Relaxed crystal structures

Ag2ZnIn2S5 (Cm), relaxed in HSE06:
{"group": "Cm", "cell": {"a": 21.005, "b": 4, "c": 5.88, "beta": 106.2}, "sites": [["Ag", "2a", 0, 0, 0], ["Ag", "2a", 0.2094, 0, 0.2038], ["Zn", "2a", 0.4098, 0, 0.41], ["In", "2a", 0.6019, 0, 0.6074], ["In", "2a", 0.8076, 0, 0.7972], ["S", "2a", 0.1054, 0, 0.8591], ["S", "2a", 0.3147, 0, 0.0597], ["S", "2a", 0.5022, 0, 0.2733], ["S", "2a", 0.7048, 0, 0.4735], ["S", "2a", 0.9011, 0, 0.62]]}

AgMg2InS4 (Cm), relaxed in HSE06:
{"group": "Cm", "cell": {"a": 14.811, "b": 4.072, "c": 7.089, "beta": 117.49}, "sites": [["Ag", "2a", 0, 0, 0], ["Mg", "2a", 0.2316, 0, 0.5704], ["Mg", "2a", 0.7381, 0, 0.0855], ["In", "2a", 0.4794, 0, 0.5122], ["S", "2a", 0.1909, 0, 0.1987], ["S", "2a", 0.4161, 0, 0.7701], ["S", "2a", 0.6714, 0, 0.6881], ["S", "2a", 0.9293, 0, 0.2794]]}

AgIn3As2Te2 (P-4m2), relaxed in HSE06:
{"group": "P-4m2", "cell": {"a": 4.406, "c": 12.855}, "sites": [["Ag", "1a", 0, 0, 0], ["In", "1d", 0, 0, 0.5], ["In", "2f", 0.5, 0.5, 0.2674], ["As", "2g", 0, 0.5, 0.3835], ["Te", "2g", 0, 0.5, 0.8672]]}

AgInGeSe4 (I-4), relaxed in HSE06:
{"group": "I-4", "cell": {"a": 5.857, "c": 11.001}, "sites": [["Ag", "2a", 0, 0, 0], ["In", "2c", 0, 0.5, 0.25], ["Ge", "2b", 0, 0, 0.5], ["Se", "8g", 0.2057, 0.2489, 0.6306]]}

Ag2InGaTe4 (I-4), relaxed in HSE06:
{"group": "I-4", "cell": {"a": 6.454, "c": 12.49}, "sites": [["Ag", "2a", 0, 0, 0], ["Ag", "2c", 0, 0.5, 0.25], ["In", "2b", 0, 0, 0.5], ["Ga", "2d", 0, 0.5, 0.75], ["Te", "8g", 0.2379, 0.2605, 0.8699]]}

AgMg2InS4 (Pmn21), relaxed in HSE06:
{"group": "Pmn2_1", "cell": {"a": 8.214, "b": 6.986, "c": 6.622}, "sites": [["Mg", "4b", 0.2507, 0.3321, 0], ["Ag", "2a", 0, 0.8345, 0.0037], ["In", "2a", 0, 0.1729, 0.501], ["S", "4b", 0.243, 0.3388, 0.371], ["S", "2a", 0, 0.185, 0.8741], ["S", "2a", 0, 0.8352, 0.3933]]}
